Relaxed structures: Mn3Rh2Pt

Films of Mn3Rh2Pt with (10-10) faces were cut to different thicknesses. Each has the bulk's composition, and bare surfaces. Indices refer to the conventional cell of the ordered crystal (P-3m1). On the cubic axes of the simpler crystal in which Rh and Pt aren't told apart, (10-10) is of the type {211}. The in-plane lattice was held at the bulk's, and all atoms relaxed.

Mn3Rh2Pt (P-3m1), spin-polarized, relaxed in r2SCAN:
{"group": "P-3m1", "cell": {"a": 4.318, "c": 10.568}, "sites": [["Mn", "2c", 0, 0, 0.2471], ["Mn", "2d", "1/3", "2/3", 0.0809], ["Mn", "2d", "1/3", "2/3", 0.5835], ["Pt", "2d", "1/3", "2/3", 0.3327], ["Rh", "1a", 0, 0, 0], ["Rh", "1b", 0, 0, 0.5], ["Rh", "2d", "1/3", "2/3", 0.8337]]}

The (10-10) surface of Mn3Rh2Pt (P-3m1), 3.7 Å film, spin-polarized, relaxed in PBEsol:
12
Lattice="4.271 0 0 0 10.4565 0 0 0 15.4659" pbc="T T F"
Mn 0 6.127 6.382
Mn 0 0.904 6.463
Pt 0 3.569 6.725
Rh 0 8.834 6.708
Rh 2.136 0 7.733
Mn 2.136 2.594 7.73
Rh 2.136 5.228 7.733
Mn 2.136 7.862 7.736
Pt 0 6.887 8.741
Rh 0 1.623 8.758
Mn 0 9.553 9.003
Mn 0 4.33 9.083

The (10-10) surface of Mn3Rh2Pt (P-3m1), 3.7 Å film, spin-polarized, relaxed in r2SCAN:
12
Lattice="4.318 0 0 0 10.5686 0 0 0 15.4659" pbc="T T F"
Mn 0 6.178 6.295
Mn 0 0.931 6.469
Rh 0 8.931 6.614
Pt 0 3.643 6.77
Rh 2.159 0 7.733
Rh 2.159 5.284 7.733
Mn 2.159 7.952 7.689
Mn 2.159 2.616 7.776
Pt 0 6.926 8.696
Rh 0 1.637 8.852
Mn 0 9.638 8.997
Mn 0 4.391 9.171

The (10-10) surface of Mn3Rh2Pt (P-3m1), 7.4 Å film, spin-polarized, relaxed in PBEsol:
24
Lattice="4.271 0 0 0 10.4565 0 0 0 19.1647" pbc="T T F"
Mn 0 0.997 6.53
Mn 0 6.236 6.48
Pt 0 3.628 6.733
Rh 0 8.882 6.776
Mn 2.136 2.604 7.644
Mn 2.136 7.873 7.636
Rh 2.136 0.054 7.746
Rh 2.136 5.312 7.679
Rh 0 1.761 8.999
Mn 0 4.417 9.049
Pt 0 7.024 8.978
Mn 0 9.652 9.029
Mn 2.136 0.805 10.136
Mn 2.136 6.04 10.116
Pt 2.136 3.432 10.187
Rh 2.136 8.695 10.166
Rh 0 10.402 11.419
Mn 0 2.584 11.529
Rh 0 5.145 11.485
Mn 0 7.853 11.521
Rh 2.136 1.574 12.388
Pt 2.136 6.828 12.432
Mn 2.136 9.46 12.635
Mn 2.136 4.22 12.685

The (10-10) surface of Mn3Rh2Pt (P-3m1), 7.4 Å film, spin-polarized, relaxed in r2SCAN:
24
Lattice="4.318 0 0 0 10.5686 0 0 0 19.1647" pbc="T T F"
Mn 0 6.271 6.418
Mn 0 0.963 6.502
Pt 0 3.65 6.619
Rh 0 8.938 6.586
Mn 2.159 7.976 7.643
Rh 2.159 0.027 7.706
Mn 2.159 2.644 7.671
Rh 2.159 5.358 7.651
Pt 0 7.082 8.938
Rh 0 1.784 8.968
Mn 0 4.441 9.019
Mn 0 9.734 8.989
Mn 2.159 6.127 10.146
Mn 2.159 0.834 10.176
Pt 2.159 3.487 10.227
Rh 2.159 8.784 10.196
Mn 0 2.593 11.521
Rh 0 5.21 11.514
Mn 0 7.925 11.494
Rh 0 10.541 11.459
Pt 2.159 6.919 12.546
Rh 2.159 1.63 12.579
Mn 2.159 4.298 12.747
Mn 2.159 9.606 12.663

The (10-10) surface of Mn3Rh2Pt (P-3m1), 11.1 Å film, spin-polarized, relaxed in PBEsol:
36
Lattice="4.271 0 0 0 10.4565 0 0 0 22.8635" pbc="T T F"
Mn 0 0.966 6.535
Mn 0 6.211 6.479
Pt 0 3.594 6.713
Rh 0 8.84 6.76
Mn 2.136 2.604 7.656
Rh 2.136 5.309 7.704
Mn 2.136 7.877 7.655
Rh 2.136 0.051 7.777
Rh 0 1.763 8.999
Mn 0 4.413 8.999
Pt 0 7.012 8.975
Mn 0 9.651 9.007
Mn 2.136 0.859 10.194
Pt 2.136 3.482 10.201
Mn 2.136 6.108 10.17
Rh 2.136 8.728 10.199
Rh 0 0 11.432
Mn 0 2.588 11.436
Rh 0 5.228 11.432
Mn 0 7.869 11.428
Rh 2.136 1.728 12.664
Mn 2.136 4.349 12.694
Pt 2.136 6.974 12.663
Mn 2.136 9.597 12.669
Mn 0 0.805 13.856
Pt 0 3.444 13.889
Mn 0 6.043 13.864
Rh 0 8.694 13.865
Rh 2.136 10.406 15.087
Mn 2.136 2.58 15.209
Rh 2.136 5.147 15.16
Mn 2.136 7.852 15.207
Rh 0 1.617 16.104
Pt 0 6.862 16.151
Mn 0 9.49 16.329
Mn 0 4.246 16.384

The (10-10) surface of Mn3Rh2Pt (P-3m1), 11.1 Å film, spin-polarized, relaxed in r2SCAN:
36
Lattice="4.318 0 0 0 10.5686 0 0 0 22.8635" pbc="T T F"
Mn 0 6.221 6.411
Mn 0 0.909 6.475
Pt 0 3.575 6.588
Rh 0 8.864 6.58
Mn 2.159 2.605 7.646
Rh 2.159 5.321 7.637
Mn 2.159 7.933 7.636
Rh 2.159 10.556 7.677
Rh 0 1.763 8.942
Pt 0 7.06 8.926
Mn 0 4.423 8.962
Mn 0 9.723 8.955
Mn 2.159 0.85 10.169
Pt 2.159 3.509 10.185
Mn 2.159 6.158 10.16
Rh 2.159 8.801 10.177
Rh 0 0 11.432
Mn 0 2.612 11.436
Rh 0 5.284 11.432
Mn 0 7.957 11.428
Rh 2.159 1.767 12.687
Mn 2.159 4.411 12.704
Pt 2.159 7.06 12.678
Mn 2.159 9.718 12.694
Mn 0 0.845 13.909
Pt 0 3.508 13.937
Mn 0 6.146 13.901
Rh 0 8.806 13.922
Rh 2.159 0.013 15.187
Mn 2.159 2.635 15.227
Rh 2.159 5.248 15.227
Mn 2.159 7.964 15.217
Rh 0 1.704 16.283
Pt 0 6.993 16.275
Mn 0 9.66 16.388
Mn 0 4.348 16.452
